Relaxed surfaces of InN (P63mc)

Miller indices refer to the conventional cell with roughly a = 3.5 Å, c = 5.7 Å. A slab's termination, or an adsorbate's site, needn't be the most stable one. Unless it was free, the lattice is the bulk crystal's, which may come from another functional.

A (20-21) slab (28 In and 28 N atoms), relaxed in r2SCAN with the first 22 atoms held:
56
Lattice="7.0951 0 0 1.7738 11.8495 0 0 0 24.7252" pbc="T T F"
In 3.548 9.99 10.811
In 7.095 9.99 10.811
In 1.774 6.961 11.058
In 5.321 6.961 11.058
N 1.774 0.237 11.374
N 5.321 0.237 11.374
N 1.774 9.058 11.621
N 5.321 9.058 11.621
In 1.774 3.667 12.294
In 5.321 3.667 12.294
In 3.548 0.638 12.542
In 7.095 0.638 12.542
N 1.774 5.763 12.857
N 5.321 5.763 12.857
N 3.548 2.735 13.104
N 7.095 2.735 13.104
In 1.774 9.193 13.778
In 5.321 9.193 13.778
In 3.548 6.165 14.025
In 7.095 6.165 14.025
N 1.774 11.29 14.341
N 5.321 11.29 14.341
N 1.506 6.191 7.647
In 3.353 7.329 7.984
In 7.028 7.545 8.038
In 5.26 10.707 8.138
In 1.771 10.757 8.132
N 7.126 0.921 8.436
N 3.573 0.871 8.495
N 3.489 9.56 8.564
N 7.077 9.665 8.566
In 7.395 4.675 9.18
In 1.792 1.412 9.48
In 5.367 1.438 9.464
In 3.665 4.429 9.545
N 5.546 3.58 9.98
N 3.562 6.488 10.002
N 7.062 6.603 10.031
N 1.854 3.502 10.09
N 3.546 8.268 14.64
N 7.097 8.265 14.64
In 3.525 2.82 15.335
In 7.127 2.828 15.328
In 1.747 -0.001 15.432
In 5.35 0.045 15.429
N 3.494 4.955 15.888
N 7.147 4.958 15.888
N 1.779 1.949 16.077
N 5.326 2.018 16.056
In 5.321 5.466 16.815
In 1.773 5.805 16.814
In 3.556 8.217 16.824
In 7.08 8.225 16.822
N 2.371 10.157 16.993
N 8.271 10.163 16.994
N 5.32 7.416 17.604
